Relaxed structures: TiN(001) on Al-ended Ta2AlC(0001) (211 MAX structure)

The metal film is strained to fit the substrate, and the learned potential PET-MAD placed it. DFT then relaxed the substrate's upper half and the film's two nearest planes, with the rest of the film rigid.

The substrate's slab alone (24 Al, 24 C and 48 Ta atoms), relaxed in r2SCAN+rVV10:
96
Lattice="-4.603 7.9726 0 -7.6717 -7.9726 0 0 0 31.6016" pbc="T T F"
Ta -7.669 -6.2 5.5
Ta -9.203 -3.542 5.5
Ta -6.135 -3.542 5.5
Ta -10.738 -0.885 5.5
Ta -7.669 -0.885 5.5
Ta -4.6 -0.885 5.5
Ta -1.532 -0.885 5.5
Ta -9.203 1.773 5.5
Ta -6.135 1.773 5.5
Ta -3.066 1.773 5.5
Ta -7.669 4.43 5.5
Ta -4.6 4.43 5.5
C -9.204 -5.314 6.7
C -6.135 -5.314 6.7
C -10.738 -2.657 6.7
C -7.67 -2.657 6.7
C -4.601 -2.657 6.7
C -12.273 0.001 6.7
C -9.204 0.001 6.7
C -6.135 0.001 6.7
C -3.067 0.001 6.7
C -7.67 2.658 6.7
C -4.601 2.658 6.7
C -6.135 5.316 6.7
Ta -7.67 -4.429 7.965
Ta -4.601 -4.429 7.965
Ta -9.204 -1.771 7.965
Ta -6.135 -1.771 7.965
Ta -3.067 -1.771 7.965
Ta -10.738 0.886 7.965
Ta -7.67 0.886 7.965
Ta -4.601 0.886 7.965
Ta -1.532 0.886 7.965
Ta -6.135 3.544 7.965
Ta -3.067 3.544 7.965
Ta -4.601 6.201 7.965
Al -7.672 -6.201 10.207
Al -9.206 -3.543 10.207
Al -6.137 -3.543 10.207
Al -10.74 -0.886 10.207
Al -7.672 -0.886 10.207
Al -4.603 -0.886 10.207
Al -1.534 -0.886 10.207
Al -9.206 1.772 10.207
Al -6.137 1.772 10.207
Al -3.069 1.772 10.207
Al -7.672 4.429 10.207
Al -4.603 4.429 10.207
Ta -7.672 -4.431 12.422
Ta -4.603 -4.433 12.423
Ta -9.207 -1.771 12.426
Ta -6.138 -1.771 12.426
Ta -3.07 -1.772 12.424
Ta -10.74 0.882 12.427
Ta -7.671 0.882 12.43
Ta -4.605 0.882 12.428
Ta -1.536 0.882 12.426
Ta -6.139 3.54 12.424
Ta -3.071 3.541 12.423
Ta -4.604 6.2 12.424
C -9.204 -5.315 13.678
C -6.135 -5.316 13.681
C -10.739 -2.653 13.683
C -7.669 -2.652 13.683
C -4.601 -2.654 13.682
C -12.273 0 13.688
C -9.202 0 13.693
C -6.136 0 13.694
C -3.066 0.002 13.689
C -7.669 2.655 13.685
C -4.601 2.658 13.683
C -6.135 5.318 13.683
Ta -7.668 -6.194 14.934
Ta -9.201 -3.54 14.926
Ta -6.132 -3.541 14.927
Ta -10.737 -0.882 14.947
Ta -4.597 -0.882 14.946
Ta -1.529 -0.882 14.944
Ta -9.202 1.777 14.942
Ta -6.13 1.778 14.944
Ta -3.063 1.78 14.939
Ta -7.668 4.432 14.929
Ta -4.598 4.433 14.933
Ta -7.667 -0.883 14.953
Al -7.666 -4.416 17.147
Al -4.601 -4.41 17.157
Al -9.214 -1.808 17.169
Al -6.11 -1.823 17.183
Al -3.06 -1.806 17.168
Al -10.758 0.901 17.162
Al -7.676 0.908 17.162
Al -4.601 0.902 17.154
Al -1.533 0.892 17.16
Al -6.142 3.575 17.157
Al -3.051 3.577 17.154
Al -4.601 6.176 17.172

The substrate's slab alone (24 Al, 24 C and 48 Ta atoms), relaxed in r2SCAN+rVV10:
96
Lattice="-4.603 7.9726 0 -7.6717 -7.9726 0 0 0 31.6016" pbc="T T F"
Ta -7.669 -6.2 5.5
Ta -9.203 -3.542 5.5
Ta -6.135 -3.542 5.5
Ta -10.738 -0.885 5.5
Ta -7.669 -0.885 5.5
Ta -4.6 -0.885 5.5
Ta -1.532 -0.885 5.5
Ta -9.203 1.773 5.5
Ta -6.135 1.773 5.5
Ta -3.066 1.773 5.5
Ta -7.669 4.43 5.5
Ta -4.6 4.43 5.5
C -9.204 -5.314 6.7
C -6.135 -5.314 6.7
C -10.738 -2.657 6.7
C -7.67 -2.657 6.7
C -4.601 -2.657 6.7
C -12.273 0.001 6.7
C -9.204 0.001 6.7
C -6.135 0.001 6.7
C -3.067 0.001 6.7
C -7.67 2.658 6.7
C -4.601 2.658 6.7
C -6.135 5.316 6.7
Ta -7.67 -4.429 7.965
Ta -4.601 -4.429 7.965
Ta -9.204 -1.771 7.965
Ta -6.135 -1.771 7.965
Ta -3.067 -1.771 7.965
Ta -10.738 0.886 7.965
Ta -7.67 0.886 7.965
Ta -4.601 0.886 7.965
Ta -1.532 0.886 7.965
Ta -6.135 3.544 7.965
Ta -3.067 3.544 7.965
Ta -4.601 6.201 7.965
Al -7.672 -6.201 10.207
Al -9.206 -3.543 10.207
Al -6.137 -3.543 10.207
Al -10.74 -0.886 10.207
Al -7.672 -0.886 10.207
Al -4.603 -0.886 10.207
Al -1.534 -0.886 10.207
Al -9.206 1.772 10.207
Al -6.137 1.772 10.207
Al -3.069 1.772 10.207
Al -7.672 4.429 10.207
Al -4.603 4.429 10.207
Ta -7.672 -4.429 12.427
Ta -4.603 -4.429 12.427
Ta -9.206 -1.772 12.427
Ta -6.137 -1.772 12.427
Ta -3.069 -1.772 12.427
Ta -10.74 0.886 12.427
Ta -7.672 0.886 12.427
Ta -4.603 0.886 12.427
Ta -1.534 0.886 12.427
Ta -6.137 3.543 12.427
Ta -3.069 3.543 12.427
Ta -4.603 6.201 12.427
C -6.14 -5.317 13.688
C -7.675 -2.659 13.688
C -4.606 -2.659 13.688
C -9.209 -0.002 13.688
C -6.14 -0.002 13.688
C -3.072 -0.002 13.688
C -0.003 -0.002 13.688
C -7.675 2.656 13.688
C -4.606 2.656 13.688
C -1.537 2.656 13.688
C -6.14 5.314 13.688
C -3.072 5.314 13.688
Ta -7.677 -6.204 14.944
Ta -9.212 -3.547 14.944
Ta -6.143 -3.547 14.944
Ta -10.746 -0.889 14.944
Ta -7.677 -0.889 14.944
Ta -4.609 -0.889 14.944
Ta -1.54 -0.889 14.944
Ta -9.212 1.768 14.944
Ta -6.143 1.768 14.944
Ta -3.074 1.769 14.944
Ta -7.677 4.426 14.944
Ta -4.609 4.426 14.944
Al -7.674 -4.431 17.164
Al -4.606 -4.431 17.164
Al -9.209 -1.773 17.164
Al -6.14 -1.773 17.164
Al -3.071 -1.773 17.164
Al -10.743 0.884 17.164
Al -7.674 0.885 17.164
Al -4.606 0.884 17.164
Al -1.537 0.884 17.164
Al -6.14 3.542 17.164
Al -3.071 3.542 17.164
Al -4.606 6.2 17.164

The strained film alone (44 N and 44 Ti atoms), relaxed in r2SCAN+rVV10:
88
Lattice="-4.603 7.9726 0 -7.6717 -7.9726 0 0 0 31.6016" pbc="T T F"
N -8.89 -5.729 19.395
N -5.961 -5.005 19.395
N -9.448 -2.83 19.395
N -6.519 -2.106 19.395
N -3.589 -1.381 19.395
N -0.66 -0.656 19.395
N -10.006 0.069 19.395
N -7.077 0.794 19.395
N -4.147 1.518 19.395
N -7.634 3.693 19.395
N -4.705 4.418 19.395
Ti -7.146 -6.817 19.553
Ti -7.704 -3.918 19.553
Ti -4.775 -3.193 19.553
Ti -11.191 -1.743 19.553
Ti -8.262 -1.018 19.553
Ti -5.333 -0.294 19.553
Ti -2.404 0.431 19.553
Ti -8.82 1.881 19.553
Ti -5.891 2.606 19.553
Ti -2.962 3.33 19.553
Ti -6.449 5.505 19.553
N -7.146 -6.816 21.549
N -7.704 -3.917 21.549
N -4.775 -3.192 21.549
N -11.191 -1.743 21.549
N -8.262 -1.018 21.549
N -5.333 -0.293 21.549
N -2.404 0.431 21.549
N -8.82 1.881 21.549
N -5.891 2.606 21.549
N -2.962 3.331 21.549
N -6.449 5.505 21.549
Ti -8.89 -5.729 21.561
Ti -5.961 -5.004 21.561
Ti -9.448 -2.83 21.561
Ti -6.519 -2.105 21.561
Ti -3.589 -1.38 21.561
Ti -0.66 -0.656 21.561
Ti -10.006 0.069 21.561
Ti -7.076 0.794 21.561
Ti -4.147 1.519 21.561
Ti -7.634 3.693 21.561
Ti -4.705 4.418 21.561
Ti -7.147 -6.817 23.676
N -8.891 -5.73 23.677
N -5.962 -5.005 23.677
Ti -7.705 -3.918 23.676
Ti -4.776 -3.193 23.676
N -9.449 -2.831 23.677
N -6.52 -2.106 23.677
Ti -11.192 -1.744 23.676
N -3.59 -1.381 23.677
Ti -8.263 -1.019 23.676
N -0.661 -0.657 23.677
Ti -5.334 -0.294 23.676
N -10.007 0.068 23.677
Ti -2.405 0.431 23.676
N -7.077 0.793 23.677
N -4.148 1.518 23.677
Ti -8.821 1.88 23.676
Ti -5.892 2.605 23.676
Ti -2.963 3.33 23.676
N -7.635 3.692 23.677
N -4.706 4.417 23.677
Ti -6.45 5.504 23.676
N -7.147 -6.817 25.789
Ti -8.891 -5.73 25.789
Ti -5.962 -5.005 25.789
N -7.705 -3.918 25.789
N -4.776 -3.193 25.789
Ti -9.449 -2.831 25.789
Ti -6.52 -2.106 25.789
N -11.192 -1.744 25.789
Ti -3.59 -1.381 25.789
N -8.263 -1.019 25.789
Ti -0.661 -0.657 25.789
N -5.334 -0.294 25.789
Ti -10.007 0.068 25.789
N -2.405 0.431 25.789
Ti -7.077 0.793 25.789
Ti -4.148 1.518 25.789
N -8.821 1.88 25.789
N -5.892 2.605 25.789
N -2.963 3.33 25.789
Ti -7.635 3.692 25.789
Ti -4.706 4.417 25.789
N -6.45 5.504 25.789
